Relaxed surfaces of InBrCl2 (C2/m)

Miller indices refer to the conventional cell with roughly a = 6.5 Å, b = 11.2 Å, c = 6.4 Å, beta = 109.5°. A slab's termination, or an adsorbate's site, needn't be the most stable one. Unless it was free, the lattice is the bulk crystal's, which may come from another functional.

A (001) slab (6 Br, 12 Cl and 6 In atoms), relaxed in r2SCAN+rVV10:
24
Lattice="6.4209 0 0 -3.2104 5.7488 0 0 0 29.5493" pbc="T T F"
Br 5.409 0 7.153
Cl 2.077 2.059 7.284
Cl -1.133 3.69 7.284
In -0.011 1.917 8.72
In 3.199 3.832 8.72
Cl 4.322 2.06 10.156
Cl 1.112 3.688 10.156
Br 0.981 0 10.288
Br 3.464 0 13.206
Cl 0.127 2.059 13.34
Cl 3.337 3.69 13.34
In 4.459 1.916 14.775
In 1.248 3.833 14.775
Cl 2.37 2.059 16.209
Cl -0.841 3.69 16.209
Br 5.454 0 16.344
Br 1.516 0 19.261
Cl 4.595 2.06 19.393
Cl 1.385 3.688 19.393
In 2.508 1.917 20.83
In -0.702 3.832 20.83
Cl 0.42 2.059 22.265
Cl 3.63 3.69 22.265
Br 3.509 0 22.397

A (11-2) slab (8 Br, 16 Cl and 8 In atoms), relaxed in r2SCAN+rVV10:
32
Lattice="6.5845 0 0 -1.2798 11.2547 0 0 0 26.6625" pbc="T T F"
Cl 1.593 11.248 7.266
Br 4.829 9.956 7.823
Cl 4.463 3.106 7.962
In 4.89 0.905 8.589
Cl 1.347 8.159 9.041
In 0.408 10.487 9.343
Br 0.585 1.577 9.84
Cl 4.981 6.402 10.118
Cl 3.779 0.037 10.623
Br 1.688 4.929 10.912
In 0.48 7.279 11.265
Cl -0.549 9.592 11.513
Cl 4.834 3.383 12.115
In 3.836 5.711 12.277
Br 2.636 8.074 12.621
Cl 1.872 1.737 13.241
Cl -0.655 6.579 13.421
Br 5.166 0.241 14.042
In 3.966 2.605 14.386
Cl 2.968 4.932 14.547
Cl 0.486 9.978 15.15
In 0.738 1.037 15.397
Br 6.114 3.386 15.751
Cl 4.023 8.278 16.039
Cl 2.821 1.913 16.544
Br 0.632 6.739 16.822
In -0.47 9.083 17.32
Cl 6.455 0.157 17.622
In 2.912 7.41 18.074
Cl 3.339 5.21 18.7
Br 1.693 9.614 18.84
Cl 4.929 8.323 19.396

A (001) slab (8 Br, 16 Cl and 8 In atoms), relaxed in r2SCAN+rVV10 with the first 10 atoms held:
32
Lattice="6.4209 0 0 -3.2104 5.7488 0 0 0 35.5859" pbc="T T F"
In 4.459 1.917 14.775
In 1.248 3.832 14.775
Cl 2.37 2.058 16.209
Cl -0.841 3.691 16.209
Br 5.455 0 16.343
Br 1.501 0 19.243
Cl 4.586 2.058 19.376
Cl 1.375 3.691 19.376
In 2.497 1.917 20.811
In -0.714 3.832 20.811
Br 5.409 0 7.153
Cl 2.077 2.059 7.284
Cl -1.133 3.69 7.284
In -0.011 1.917 8.72
In 3.199 3.832 8.72
Cl 4.322 2.06 10.156
Cl 1.112 3.688 10.156
Br 0.981 0 10.288
Br 3.464 0 13.206
Cl 0.127 2.059 13.34
Cl 3.337 3.69 13.34
Cl 0.408 2.059 22.245
Cl 3.618 3.69 22.245
Br 3.492 0 22.38
Br 5.975 0 25.298
Cl 2.633 2.06 25.429
Cl -0.577 3.688 25.429
In 0.546 1.917 26.866
In 3.757 3.832 26.866
Cl 4.879 2.059 28.302
Cl 1.668 3.69 28.302
Br 1.547 0 28.433
